Relaxed crystal structures

LuCu6O8 (Fm-3m), relaxed in r2SCAN+U+rVV10:
{"group": "Fm-3m", "cell": {"a": 9.188}, "sites": [["Lu", "4a", 0, 0, 0], ["Cu", "24d", 0, 0.25, 0.25], ["O", "32f", 0.1428, 0.1428, 0.1428]]}

Cu5FeO8 (F-43m), relaxed in r2SCAN+U+rVV10:
{"group": "F-43m", "cell": {"a": 8.24}, "sites": [["Cu", "4a", 0, 0, 0], ["Cu", "16e", 0.626, 0.626, 0.626], ["Fe", "4c", 0.25, 0.25, 0.25], ["O", "16e", 0.3819, 0.3819, 0.3819], ["O", "16e", 0.8641, 0.8641, 0.8641]]}

Cu2VO5 (P21/c), relaxed in r2SCAN+U+rVV10:
{"group": "P2_1/c", "cell": {"a": 5.579, "b": 8.849, "c": 9.727, "beta": 123.61}, "sites": [["Cu", "4e", 0.1801, 0.0997, 0.1413], ["Cu", "4e", 0.2499, 0.5028, 0.9982], ["V", "4e", 0.2192, 0.7498, 0.2328], ["O", "4e", 0.0171, 0.6007, 0.5975], ["O", "4e", 0.1253, 0.5699, 0.1317], ["O", "4e", 0.1478, 0.7432, 0.3758], ["O", "4e", 0.381, 0.0722, 0.376], ["O", "4e", 0.423, 0.2293, 0.6761]]}

Cu5Cr2O10 (P-1), relaxed in r2SCAN+U+rVV10:
{"group": "P-1", "cell": {"a": 5.22, "b": 5.26, "c": 7.72, "alpha": 90.29, "beta": 98.02, "gamma": 110.17}, "sites": [["Cu", "1a", 0, 0, 0], ["Cu", "2i", 0.2315, 0.1281, 0.6442], ["Cu", "2i", 0.4443, 0.7356, 0.9209], ["Cr", "2i", 0.1353, 0.4581, 0.2889], ["O", "2i", 0.1292, 0.1727, 0.3998], ["O", "2i", 0.1772, 0.5071, 0.7333], ["O", "2i", 0.2256, 0.3904, 0.0884], ["O", "2i", 0.3027, 0.0326, 0.8845], ["O", "2i", 0.3778, 0.737, 0.3715]]}

CuFeO3 (R-3), relaxed in r2SCAN+U+rVV10:
{"group": "R-3", "cell": {"a": 4.977, "c": 13.562}, "sites": [["Cu", "6c", 0, 0, 0.1531], ["Fe", "6c", 0, 0, 0.3561], ["O", "18f", 0.0021, 0.3063, 0.7501]]}

Cu5V2O10 (P-1), relaxed in r2SCAN+U+rVV10:
{"group": "P-1", "cell": {"a": 5.261, "b": 5.264, "c": 7.832, "alpha": 91.4, "beta": 98.21, "gamma": 110.51}, "sites": [["Cu", "1a", 0, 0, 0], ["Cu", "2i", 0.2368, 0.1175, 0.6449], ["Cu", "2i", 0.4385, 0.7308, 0.9256], ["V", "2i", 0.1371, 0.4626, 0.2883], ["O", "2i", 0.1167, 0.1889, 0.4109], ["O", "2i", 0.1722, 0.4868, 0.7451], ["O", "2i", 0.2312, 0.3814, 0.092], ["O", "2i", 0.3019, 0.0254, 0.8841], ["O", "2i", 0.3781, 0.7462, 0.3801]]}
